Relaxed structures from a DFT study of a Si vacancy near the interface of pseudomorphic Si0.75Ge0.25 on Si(001)

They can include metastable forms and reference structures, such as a clean host or a free molecule. Learned potentials proposed many of the starting structures, and made any amorphous part.

A periodic cell (Ge60Si419, charge -2), relaxed in HSE06:
479
Lattice="12.174 12.174 0 -12.174 12.174 0 0 0 32.9198" pbc="T T T"
Si -0.614 1.862 0.682
Si 3.036 3.038 0.701
Ge -1.838 5.483 0.702
Si 1.828 6.69 0.701
Si -6.709 7.935 0.695
Si 5.468 7.935 0.699
Ge -3.056 9.143 0.704
Ge 9.119 9.143 0.705
Ge 0.629 10.315 0.682
Si -7.904 11.575 0.702
Si 4.268 11.574 0.707
Si -4.26 12.783 0.674
Si 7.911 12.781 0.677
Si -0.613 14.04 0.682
Si 3.032 15.215 0.699
Si -5.495 16.47 0.679
Si 6.672 16.471 0.676
Ge -1.833 17.657 0.706
Si 1.826 18.865 0.699
Ge 0.628 22.488 0.681
Si -6.071 6.118 2.046
Si 6.106 6.116 2.048
Ge 0.01 0.032 2.08
Si -1.209 3.639 2.097
Si 2.404 4.855 2.053
Si -2.425 7.316 2.114
Si 1.23 8.483 2.103
Si -7.319 9.746 2.079
Si 4.855 9.745 2.082
Si -3.706 10.987 2.08
Si 8.467 10.986 2.081
Ge 0.011 12.208 2.08
Si -8.516 13.395 2.073
Si 3.656 13.397 2.073
Ge -4.865 14.625 2.076
Ge 7.305 14.625 2.074
Si -1.207 15.814 2.101
Si 2.403 17.03 2.053
Si -2.424 19.49 2.116
Si 1.229 20.658 2.103
Ge 4.248 5.499 3.435
Si -4.264 6.713 3.432
Ge 4.248 17.673 3.434
Si -4.263 18.887 3.435
Si -3.012 3.031 3.473
Si 0.601 4.278 3.455
Si -0.593 7.895 3.474
Si -9.133 9.138 3.462
Si 3.039 9.138 3.464
Si -5.505 10.356 3.457
Si 6.668 10.356 3.459
Ge -1.869 11.571 3.495
Ge 10.304 11.571 3.495
Si -10.309 12.786 3.463
Si 1.864 12.787 3.465
Si -6.705 13.972 3.458
Si 5.467 13.972 3.458
Si -3.01 15.206 3.476
Si 0.603 16.452 3.458
Si -0.592 20.069 3.476
Si 3.61 7.32 4.841
Si -4.879 8.517 4.788
Si 7.295 8.518 4.789
Si -1.2 9.708 4.829
Si -9.707 10.975 4.823
Si 2.467 10.975 4.825
Si -6.086 12.178 4.838
Si 6.087 12.177 4.84
Si 3.611 19.494 4.841
Si -1.2 21.883 4.829
Ge 1.208 2.436 4.869
Ge -3.642 4.88 4.853
Si 0.005 6.077 4.856
Si -2.454 13.42 4.897
Si 9.718 13.42 4.895
Ge 1.21 14.61 4.872
Ge -7.306 15.8 4.878
Ge 4.869 15.8 4.878
Ge -3.64 17.054 4.857
Si 0.007 18.251 4.859
Si 1.823 6.678 6.229
Ge -6.692 7.878 6.21
Ge 5.48 7.88 6.209
Ge -3.038 9.072 6.207
Ge 0.621 10.363 6.229
Si -7.912 11.613 6.202
Si 4.261 11.612 6.206
Si -4.287 12.812 6.226
Si 7.887 12.812 6.226
Si 1.826 18.851 6.231
Ge -3.037 21.248 6.206
Ge 0.622 22.538 6.227
Si -0.641 1.822 6.275
Si 3.03 3.046 6.29
Si -1.788 5.459 6.256
Si -0.639 13.996 6.277
Si 3.032 15.219 6.292
Si -5.466 16.423 6.269
Si 6.71 16.421 6.269
Si -1.785 17.633 6.259
Si -1.215 3.644 7.647
Si 2.428 4.872 7.631
Si -2.45 7.237 7.627
Si 1.208 8.489 7.592
Ge -7.291 9.781 7.605
Ge 4.88 9.78 7.61
Ge -3.633 10.971 7.619
Ge 8.541 10.971 7.62
Si -8.518 13.394 7.625
Si 3.659 13.393 7.629
Si -4.87 14.609 7.627
Si 7.306 14.608 7.628
Si 2.434 17.045 7.634
Si -6.094 18.221 7.633
Si 6.084 18.217 7.635
Si -2.449 19.415 7.627
Si 1.211 20.666 7.589
Si 0 0.024 7.651
Si 0.002 12.198 7.652
Si -1.21 15.819 7.65
Si 0.616 4.255 9.012
Si 4.262 5.435 8.999
Si -4.264 6.631 8.989
Ge -0.617 7.9 9.018
Ge 3.004 9.129 9.018
Si -5.46 10.345 9.011
Si 6.714 10.348 9.012
Si -1.795 11.565 9.034
Si 10.38 11.566 9.036
Si -10.339 12.796 8.999
Si 1.837 12.795 9.001
Si -6.697 14.02 8.988
Si 5.482 14.019 8.992
Si -3.046 15.196 9.004
Si 9.129 15.192 9.008
Si 0.624 16.428 9.017
Si 4.269 17.604 9.004
Si -4.268 18.813 8.983
Ge -0.615 20.08 9.015
Ge 3.009 21.308 9.012
Si 1.254 2.441 10.373
Si -3.683 4.824 10.373
Si 0.025 6.056 10.405
Ge 3.655 7.249 10.433
Ge -4.853 8.489 10.387
Ge 7.318 8.494 10.389
Si -1.219 9.75 10.424
Si -9.798 10.977 10.386
Si 2.377 10.977 10.388
Ge -6.056 12.191 10.388
Ge 6.123 12.192 10.394
Si -2.438 13.376 10.376
Si 9.735 13.374 10.383
Si 1.268 14.614 10.379
Si -7.309 15.809 10.391
Si 4.878 15.804 10.402
Si -3.686 17.008 10.363
Si 0.034 18.238 10.399
Ge 3.665 19.429 10.423
Si -1.218 21.926 10.426
Ge -1.851 17.673 11.747
Ge -0.579 1.776 11.766
Ge -1.85 5.479 11.766
Si 1.804 6.64 11.825
Si -6.665 7.854 11.811
Si 5.501 7.862 11.811
Si -3.031 9.143 11.795
Si 9.14 9.15 11.796
Si 0.61 10.324 11.785
Ge -7.952 11.566 11.778
Ge 4.224 11.566 11.779
Si -4.217 12.789 11.797
Si 7.961 12.786 11.809
Ge -0.578 13.957 11.757
Si -9.128 15.216 11.773
Si 3.065 15.207 11.787
Si -5.486 16.418 11.759
Si 6.701 16.403 11.781
Si 1.817 18.831 11.812
Si 0.612 22.502 11.786
Si 1.238 8.503 13.143
Si -4.849 14.615 13.133
Si 1.243 20.682 13.141
Ge -1.217 3.624 13.219
Si 2.433 4.825 13.191
Si -2.474 7.317 13.161
Ge -7.288 9.694 13.196
Ge 4.884 9.703 13.202
Si -3.638 10.957 13.166
Si 8.538 10.957 13.178
Si 0.017 12.118 13.176
Si -8.565 13.405 13.164
Si 3.641 13.395 13.188
Si 7.339 14.601 13.166
Ge -1.212 15.821 13.189
Si 2.463 17.021 13.168
Si -6.079 18.22 13.167
Si 6.108 18.214 13.175
Si -2.473 19.501 13.157
Si 0.012 24.286 13.188
Si 4.262 5.463 14.537
Ge -0.617 7.914 14.538
Si -1.815 11.539 14.533
Si -10.342 12.728 14.54
Si 1.834 12.733 14.531
Ge -6.694 13.993 14.537
Si -3.082 15.235 14.546
Si 0.656 16.421 14.535
Si 4.283 17.625 14.549
Si -4.272 18.863 14.536
Ge -0.619 20.116 14.533
Si 0.643 4.188 14.59
Si -4.259 6.674 14.552
Si 3.019 9.09 14.566
Si -5.433 10.341 14.565
Si 6.737 10.344 14.573
Si 10.361 11.531 14.552
Ge 5.517 13.957 14.591
Si 9.107 15.194 14.599
Si 3.028 21.26 14.567
Si -3.654 4.856 15.936
Si 3.656 7.278 15.919
Si -4.854 8.503 15.917
Si 7.315 8.509 15.911
Si -1.224 9.752 15.941
Si -9.736 10.924 15.909
Si 2.438 10.931 15.912
Si -6.084 12.138 15.933
Ge -2.45 13.385 15.921
Ge 1.24 14.58 15.931
Si -7.304 15.844 15.932
Si -3.662 17.052 15.913
Ge 0.025 18.234 15.94
Si 3.671 19.446 15.916
Ge 1.192 2.328 16.017
Ge 0.015 6.031 15.962
Si 6.156 12.106 16.016
Ge 9.732 13.337 15.995
Si 4.895 15.829 15.953
Si -1.225 21.929 15.966
Si -1.843 5.398 17.337
Si 1.864 6.684 17.324
Si -6.68 7.895 17.281
Si 5.48 7.912 17.27
Si -3.038 9.101 17.295
Si 9.108 9.12 17.301
Si 0.612 10.35 17.288
Si -7.916 11.542 17.277
Si 4.257 11.542 17.284
Si -4.29 12.758 17.314
Si -0.612 14.001 17.326
Si -9.096 15.209 17.312
Si 3.084 15.217 17.318
Si -5.479 16.445 17.286
Si 6.725 16.394 17.32
Si -1.852 17.633 17.298
Si 1.874 18.867 17.314
Si 0.629 22.531 17.299
Si -0.624 1.649 17.482
Si 7.976 12.631 17.464
Si 6.094 6.099 18.649
Si -7.309 9.72 18.645
Si 4.862 9.73 18.645
Si -8.504 13.377 18.649
Si -4.871 14.613 18.648
Si -2.412 19.482 18.633
Si 1.207 20.69 18.632
Si -1.228 3.565 18.708
Si 2.443 4.851 18.675
Si -2.431 7.265 18.657
Si 1.22 8.522 18.652
Si -3.655 10.931 18.658
Si 0.004 12.17 18.66
Si 3.672 13.378 18.655
Si 7.346 14.546 18.687
Si -1.221 15.835 18.662
Si 2.445 17.041 18.664
Si 6.101 18.239 18.653
Si 8.715 10.817 18.893
Si -0.081 24.109 18.904
Si 0.608 4.237 20.026
Si 4.269 5.485 20.016
Si -4.244 6.636 20.025
Si -0.608 7.901 20.008
Si 3.036 9.144 20.011
Si -9.151 9.152 20.002
Si -5.481 10.321 20.011
Si 6.692 10.327 19.993
Si -1.829 11.562 20.011
Si -10.336 12.766 19.992
Si 1.822 12.821 20.011
Si -6.688 13.995 20.012
Si 5.491 13.984 20.026
Si -3.05 15.23 20.013
Si 0.577 16.542 20.012
Si 4.267 17.659 20.019
Si -4.255 18.907 19.999
Si -0.708 20.4 19.979
Si 9.183 15.021 20.093
Si -1.514 22.817 20.692
Si 1.198 14.678 21.35
Si -0.062 18.46 21.292
Si 1.21 2.406 21.375
Si -3.627 4.771 21.368
Si -0.002 6.076 21.37
Si 3.644 7.315 21.371
Si -4.866 8.488 21.368
Si 7.293 8.545 21.385
Si -1.22 9.735 21.366
Si -9.739 10.979 21.383
Si 2.433 10.984 21.367
Si -6.077 12.166 21.366
Si 6.11 12.159 21.375
Si 9.84 13.076 21.391
Si -2.436 13.4 21.363
Si -7.302 15.827 21.371
Si 4.873 15.827 21.368
Si -3.657 17.075 21.353
Si 3.639 19.5 21.356
Si 9.21 9.361 22.487
Si 0.41 22.655 22.486
Si -0.633 1.826 22.737
Si 3.035 3.048 22.721
Si -1.834 5.474 22.727
Si 1.819 6.704 22.726
Si -6.708 7.923 22.722
Si 5.468 7.925 22.726
Si -3.049 9.133 22.725
Si 0.604 10.367 22.721
Si -7.907 11.576 22.724
Si 4.264 11.586 22.723
Si -4.258 12.791 22.724
Si 7.93 12.796 22.741
Si -0.614 14.041 22.714
Si 3.028 15.255 22.717
Si 6.695 16.437 22.732
Si -5.476 16.454 22.72
Si -1.828 17.742 22.684
Si 1.777 18.943 22.688
Si -2.436 19.65 23.933
Si 1.118 20.835 23.935
Si -1.227 15.893 24.047
Si 2.404 17.102 24.049
Si -1.217 3.661 24.086
Si 2.434 4.878 24.083
Si -6.096 6.099 24.076
Si 6.084 6.107 24.081
Si -2.442 7.307 24.08
Si 1.21 8.537 24.082
Si -7.311 9.755 24.078
Si 4.861 9.755 24.084
Si -3.658 10.965 24.082
Si 8.5 10.958 24.071
Si -12.156 12.188 24.067
Si -0.009 12.204 24.073
Si -8.52 13.403 24.084
Si 3.641 13.419 24.073
Si -4.869 14.626 24.076
Si 7.297 14.616 24.085
Si -3.049 3.056 25.441
Si 0.605 4.277 25.445
Si 4.261 5.492 25.44
Si -4.27 6.705 25.44
Si -0.617 7.926 25.44
Si 3.036 9.149 25.44
Si -5.487 10.358 25.441
Si 6.687 10.366 25.444
Si -1.831 11.588 25.437
Si 10.342 11.587 25.412
Si -10.352 12.801 25.442
Si 1.818 12.808 25.435
Si -6.695 14.017 25.437
Si 5.465 14.022 25.439
Si -3.04 15.257 25.42
Si 0.597 16.473 25.422
Si 4.235 17.681 25.42
Si -4.228 18.952 25.361
Si -0.629 20.148 25.366
Si 2.971 21.352 25.36
Si -3.649 17.106 26.748
Si 3.609 19.527 26.744
Si 1.218 2.453 26.802
Si -3.662 4.878 26.8
Si -0.004 6.102 26.804
Si 3.646 7.32 26.796
Si -4.876 8.534 26.797
Si 7.3 8.54 26.788
Si -1.224 9.758 26.797
Si -9.743 10.976 26.788
Si 2.427 10.979 26.796
Si -6.091 12.19 26.797
Si 6.072 12.193 26.797
Si -2.438 13.425 26.789
Si 9.737 13.4 26.794
Si 1.206 14.642 26.786
Si -7.305 15.842 26.798
Si 4.849 15.853 26.786
Si -0.02 18.318 26.751
Si -1.225 21.941 26.777
Si -6.728 7.933 28.125
Si 5.478 7.924 28.149
Si 9.128 9.154 28.146
Si -5.469 16.47 28.132
Si -1.831 17.684 28.13
Si 1.808 18.902 28.128
Si 0.602 22.54 28.144
Si -0.613 1.844 28.158
Si 3.044 3.062 28.161
Si -1.836 5.489 28.159
Si 1.823 6.714 28.161
Si -3.051 9.148 28.159
Si 0.604 10.366 28.157
Si -7.92 11.579 28.155
Si 4.251 11.586 28.162
Si -4.264 12.806 28.151
Si 7.903 12.8 28.152
Si -0.612 14.027 28.154
Si 3.032 15.241 28.153
Si 6.676 16.45 28.152
Si 0.001 0.015 29.512
Si -1.223 3.666 29.526
Si 2.434 4.888 29.52
Si 6.076 6.099 29.513
Si -2.447 7.316 29.514
Si 1.217 8.541 29.52
Si -7.307 9.749 29.506
Si 4.869 9.749 29.508
Si -3.656 10.98 29.516
Si 8.515 10.975 29.515
Si -0.001 12.196 29.513
Si -8.525 13.408 29.519
Si 3.641 13.415 29.519
Si -4.873 14.637 29.504
Si 7.288 14.622 29.516
Si -1.225 15.858 29.508
Si 2.421 17.076 29.499
Si 6.057 18.281 29.498
Si -2.445 19.497 29.504
Si 1.213 20.719 29.507
Si 0.612 4.276 30.881
Si 4.255 5.492 30.888
Si -4.288 6.712 30.861
Si -0.615 7.92 30.867
Si -9.126 9.138 30.872
Si 3.053 9.138 30.878
Si -5.487 10.363 30.872
Si 6.688 10.362 30.875
Si -1.826 11.589 30.873
Si 10.347 11.587 30.87
Si -10.349 12.794 30.881
Si 1.822 12.799 30.883
Si -6.697 14.02 30.88
Si 5.467 14.015 30.888
Si -3.05 15.234 30.871
Si 9.116 15.226 30.878
Si 0.608 16.459 30.87
Si 4.242 17.67 30.877
Si -4.273 18.885 30.867
Si -0.615 20.096 30.86
Si 1.217 2.447 32.244
Si -3.691 4.881 32.219
Si 0.016 6.108 32.235
Si -4.905 8.528 32.228
Si 7.271 8.527 32.23
Si -1.224 9.748 32.209
Si -9.702 10.971 32.227
Si 2.472 10.973 32.229
Si -6.089 12.187 32.241
Si 6.081 12.183 32.246
Si -2.434 13.41 32.243
Si 9.737 13.404 32.246
Si 1.213 14.629 32.239
Si 4.847 15.843 32.247
Si -3.683 17.054 32.224
Si 0.014 18.286 32.232
Si -1.225 21.921 32.206
Si 3.648 7.316 32.258
Si -7.32 15.838 32.252
Si 3.643 19.491 32.253
